Relaxed structures: I41/amd ScVO4(100) on P-3m1 Pd3P2S8(0001)

2 cells of ScVO4(100) on 2 of Pd3P2S8(0001), with [010] along [11-20]; the film is strained by +1.3% and −2.8% in the plane and +1.0% along its normal. The learned potential PET-MAD placed the film on the substrate, for up to three pairs of terminations. DFT then relaxed up to 6 Å on each side of the interface, with the rest of the substrate held and the rest of the film rigid, and the same atoms of each slab alone.

The interface (96 O, 12 P, 18 Pd, 48 S, 24 Sc and 24 V atoms), relaxed in r2SCAN+rVV10:
222
Lattice="6.8632 0 0 0 11.8874 0 0 0 57.6" pbc="T T F"
S 3.428 1.979 6.706
S 6.86 7.923 6.706
P 3.432 1.985 8.603
P 0 7.929 8.603
S 1.843 1.07 9.671
S 5.018 1.069 9.674
S 3.434 3.817 9.671
S 1.586 7.013 9.674
S 5.274 7.013 9.671
S 0.002 9.76 9.671
Pd 3.429 0 11.027
Pd 1.711 2.977 11.025
Pd 5.149 2.975 11.03
Pd 6.86 5.944 11.027
Pd 1.717 8.919 11.03
Pd 5.143 8.921 11.025
S 0.001 2.13 12.378
S 1.585 4.881 12.378
S 5.276 4.881 12.383
S 3.433 8.074 12.378
S 1.844 10.824 12.383
S 5.016 10.825 12.378
P 0 3.962 13.441
P 3.432 9.906 13.441
S 3.432 1.981 13.965
S 0 7.925 13.965
S 0 3.962 15.347
S 3.432 9.906 15.347
P 3.432 1.981 15.871
P 0 7.925 15.871
S 1.845 1.065 16.925
S 5.018 1.065 16.925
S 3.432 3.813 16.925
S 1.586 7.009 16.925
S 5.277 7.009 16.925
S 0 9.756 16.925
Pd 3.432 0 18.286
Pd 1.716 2.972 18.286
Pd 5.147 2.972 18.286
Pd 0 5.944 18.286
Pd 1.716 8.915 18.286
Pd 5.147 8.915 18.286
S 0 2.131 19.648
S 1.586 4.878 19.648
S 5.277 4.878 19.648
S 3.432 8.075 19.648
S 1.845 10.822 19.648
S 5.018 10.822 19.648
P 0 3.962 20.702
P 3.432 9.906 20.702
S 3.432 1.981 21.226
S 0 7.925 21.226
S 0 3.962 22.608
S 3.432 9.906 22.608
P 3.432 1.981 23.132
P 0 7.925 23.132
S 1.846 1.052 24.195
S 5.017 1.06 24.204
S 3.438 3.811 24.191
S 1.593 7.011 24.171
S 5.27 7.003 24.161
S 0.007 9.764 24.176
Pd 1.716 2.97 25.54
Pd 0 5.944 25.517
Pd 1.722 8.914 25.534
Pd 5.148 8.912 25.513
Pd 5.154 2.974 25.561
Pd 3.433 11.874 25.561
S 3.44 8.046 26.85
S 0.008 2.153 26.937
S 1.608 4.897 26.852
S 5.284 4.889 26.903
S 1.862 10.795 26.946
S 5.031 10.802 26.896
P 0.041 4.021 27.955
P 3.47 9.844 27.956
S 0.198 4.211 29.835
S 3.618 9.662 29.837
O 2.656 0.51 31.352
O 6.087 1.466 31.351
O 2.713 6.419 31.375
O 6.144 7.443 31.376
V 6.103 0.277 32.515
V 2.669 1.698 32.517
O 1.372 2.83 32.5
O 3.97 2.834 32.474
O 4.84 5.095 32.508
V 6.131 6.238 32.538
V 2.7 7.623 32.538
O 1.409 8.767 32.508
O 0.538 11.025 32.468
O 4.803 11.035 32.506
O 0.578 5.128 32.573
O 4.01 8.735 32.576
Sc 6.101 3.196 32.678
Sc 2.704 4.72 32.697
Sc 6.136 9.142 32.698
Sc 2.669 10.666 32.68
O 2.675 0.696 33.911
O 6.119 1.278 33.91
O 2.686 6.628 33.931
O 6.123 7.233 33.932
O 6.107 3.602 34.717
O 2.709 4.301 34.722
O 6.143 9.559 34.723
O 2.676 10.258 34.717
Sc 2.69 0.248 35.997
Sc 6.12 1.724 35.996
O 4.005 2.134 36.02
O 1.366 2.158 36.022
V 2.695 3.206 36.024
V 6.12 4.705 36.019
O 0.584 5.756 36.022
O 4.81 5.777 36.02
Sc 2.694 6.189 36.006
Sc 6.125 7.67 36.007
O 1.373 8.093 36.033
O 4.011 8.094 36.011
V 2.693 9.155 36.019
V 6.123 10.655 36.025
O 0.579 11.716 36.032
O 4.804 11.713 36.008
O 6.098 3.639 37.332
O 2.717 4.279 37.33
O 6.098 9.582 37.332
O 2.717 10.223 37.33
O 2.676 0.66 38.105
O 6.14 1.31 38.105
O 2.676 6.604 38.105
O 6.14 7.254 38.105
V 6.117 0.243 39.428
V 2.698 1.728 39.426
O 1.387 2.795 39.422
O 4.019 2.798 39.429
Sc 6.123 3.214 39.427
Sc 2.689 4.699 39.428
O 0.566 5.12 39.425
O 4.795 5.116 39.432
V 6.117 6.187 39.428
V 2.698 7.672 39.426
O 1.387 8.739 39.422
O 4.019 8.742 39.429
Sc 6.123 9.158 39.427
Sc 2.689 10.643 39.428
O 0.566 11.064 39.425
O 4.795 11.06 39.432
O 6.148 1.308 40.75
O 6.148 7.251 40.75
O 2.666 0.667 40.752
O 2.666 6.61 40.752
O 6.107 3.632 41.525
O 2.708 4.282 41.525
O 6.107 9.575 41.525
O 2.708 10.226 41.525
Sc 2.692 0.242 42.847
Sc 6.12 1.727 42.848
O 3.997 2.148 42.845
V 2.685 3.215 42.848
V 6.13 4.7 42.846
O 0.587 5.77 42.849
O 4.818 5.767 42.842
Sc 2.692 6.186 42.847
Sc 6.12 7.671 42.848
O 3.997 8.092 42.845
V 2.685 9.159 42.848
V 6.13 10.643 42.846
O 0.587 11.714 42.849
O 4.818 11.711 42.842
O 1.363 2.145 42.852
O 1.363 8.088 42.852
O 6.098 3.639 44.172
O 2.717 4.279 44.17
O 6.098 9.582 44.172
O 2.717 10.223 44.17
O 2.676 0.66 44.944
O 6.14 1.31 44.945
O 2.676 6.604 44.944
O 6.14 7.254 44.945
V 2.69 1.734 46.249
O 1.377 2.801 46.25
O 4.012 2.791 46.249
V 2.69 7.678 46.249
O 1.377 8.745 46.25
O 4.012 8.735 46.249
V 6.125 0.238 46.252
Sc 6.125 3.225 46.276
Sc 2.691 4.692 46.274
O 0.575 5.114 46.253
O 4.803 5.126 46.253
V 6.125 6.182 46.252
Sc 6.125 9.168 46.276
Sc 2.691 10.636 46.274
O 0.575 11.058 46.253
O 4.803 11.07 46.253
O 2.686 0.642 47.557
O 6.128 1.332 47.557
O 2.686 6.586 47.557
O 6.128 7.276 47.557
O 6.126 3.657 48.358
O 2.694 4.258 48.358
O 6.126 9.601 48.358
O 2.694 10.202 48.358
Sc 2.692 0.219 49.581
Sc 6.122 1.744 49.583
Sc 2.692 6.163 49.581
Sc 6.122 7.688 49.583
O 1.396 2.126 49.797
O 3.988 2.121 49.795
V 2.694 3.254 49.757
V 6.125 4.657 49.758
O 0.556 5.791 49.801
O 4.83 5.789 49.795
O 1.396 8.07 49.797
O 3.988 8.065 49.795
V 2.694 9.198 49.757
V 6.125 10.601 49.758
O 0.556 11.735 49.801
O 4.83 11.733 49.795
O 6.119 3.445 50.905
O 2.694 4.466 50.903
O 6.119 9.389 50.905
O 2.694 10.409 50.903

The strained slab of I41/amd ScVO4(100) alone (96 O, 24 Sc and 24 V atoms), relaxed in r2SCAN+rVV10:
144
Lattice="6.8632 0 0 0 11.8874 0 0 0 33.6" pbc="T T F"
O 2.698 0.471 7.03
O 6.128 1.496 7.031
O 2.697 6.415 7.03
O 6.125 7.439 7.031
O 0.558 5.089 8.15
O 1.401 8.764 8.149
V 6.129 0.284 8.179
V 2.697 1.683 8.177
O 1.402 2.819 8.152
O 3.993 2.821 8.153
O 4.83 5.095 8.159
V 6.128 6.228 8.179
V 2.695 7.627 8.177
O 3.991 8.763 8.156
O 0.561 11.036 8.154
O 4.833 11.035 8.155
Sc 2.695 4.714 8.349
Sc 2.697 10.658 8.349
Sc 6.128 3.197 8.35
Sc 6.128 9.14 8.35
O 2.695 0.696 9.582
O 6.131 1.274 9.582
O 2.689 6.64 9.582
O 6.134 7.218 9.582
O 6.128 3.605 10.383
O 2.695 4.308 10.382
O 6.127 9.549 10.383
O 2.695 10.252 10.382
Sc 2.697 0.248 11.66
Sc 6.127 1.722 11.66
O 4.013 2.142 11.68
O 1.374 2.152 11.692
V 2.698 3.208 11.685
V 6.125 4.706 11.685
O 0.586 5.762 11.691
O 4.811 5.772 11.679
Sc 2.696 6.192 11.66
Sc 6.127 7.666 11.66
O 1.374 8.096 11.693
O 4.012 8.086 11.68
V 2.697 9.152 11.685
V 6.125 10.65 11.685
O 0.586 11.706 11.691
O 4.811 11.716 11.679
O 6.102 3.638 12.995
O 2.721 4.279 12.993
O 6.102 9.582 12.995
O 2.721 10.223 12.993
O 2.68 0.659 13.768
O 6.144 1.31 13.769
O 2.68 6.603 13.768
O 6.144 7.253 13.769
V 6.121 0.242 15.091
V 2.702 1.727 15.089
O 1.391 2.795 15.086
O 4.023 2.798 15.092
Sc 6.127 3.213 15.091
Sc 2.693 4.698 15.091
O 0.57 5.12 15.088
O 4.799 5.116 15.095
V 6.121 6.186 15.091
V 2.702 7.671 15.089
O 1.391 8.739 15.086
O 4.023 8.741 15.092
Sc 6.127 9.157 15.091
Sc 2.693 10.642 15.091
O 0.57 11.063 15.088
O 4.799 11.059 15.095
O 2.67 0.666 16.415
O 6.152 1.307 16.413
O 2.67 6.61 16.415
O 6.152 7.251 16.413
O 6.111 3.631 17.188
O 2.712 4.282 17.189
O 6.111 9.575 17.188
O 2.712 10.225 17.189
Sc 2.696 0.241 18.511
Sc 6.125 1.726 18.511
O 1.367 2.144 18.515
O 4.001 2.148 18.508
V 2.689 3.214 18.511
V 6.134 4.699 18.509
O 0.592 5.769 18.512
O 4.822 5.767 18.506
Sc 2.696 6.185 18.511
Sc 6.125 7.67 18.511
O 1.367 8.088 18.515
O 4.001 8.091 18.508
V 2.689 9.158 18.511
V 6.134 10.643 18.509
O 0.592 11.713 18.512
O 4.822 11.71 18.506
O 6.102 3.638 19.835
O 2.721 4.279 19.833
O 6.102 9.582 19.835
O 2.721 10.223 19.833
O 2.68 0.659 20.608
O 6.144 1.31 20.609
O 2.68 6.603 20.608
O 6.144 7.253 20.609
V 6.129 0.238 21.915
V 2.694 1.734 21.913
O 1.381 2.8 21.913
O 4.016 2.79 21.913
Sc 6.13 3.224 21.94
Sc 2.695 4.692 21.938
O 0.579 5.114 21.916
O 4.807 5.125 21.916
V 6.129 6.181 21.915
V 2.694 7.678 21.913
O 1.381 8.744 21.913
O 4.016 8.734 21.913
Sc 6.13 9.168 21.94
Sc 2.695 10.635 21.938
O 0.579 11.057 21.916
O 4.807 11.069 21.916
O 2.69 0.642 23.221
O 6.132 1.331 23.221
O 2.69 6.585 23.221
O 6.132 7.275 23.221
O 6.13 3.657 24.021
O 2.698 4.257 24.021
O 6.13 9.6 24.021
O 2.698 10.201 24.021
Sc 2.696 0.218 25.245
Sc 6.126 1.744 25.247
Sc 2.696 6.162 25.245
Sc 6.126 7.688 25.247
V 2.698 3.254 25.42
V 6.129 4.657 25.422
V 2.698 9.197 25.42
V 6.129 10.6 25.422
O 1.4 2.125 25.46
O 3.992 2.121 25.459
O 0.561 5.79 25.465
O 4.834 5.789 25.458
O 1.4 8.069 25.46
O 3.992 8.064 25.459
O 0.561 11.734 25.465
O 4.834 11.732 25.458
O 6.123 3.445 26.568
O 2.698 4.465 26.566
O 6.123 9.388 26.568
O 2.698 10.409 26.566
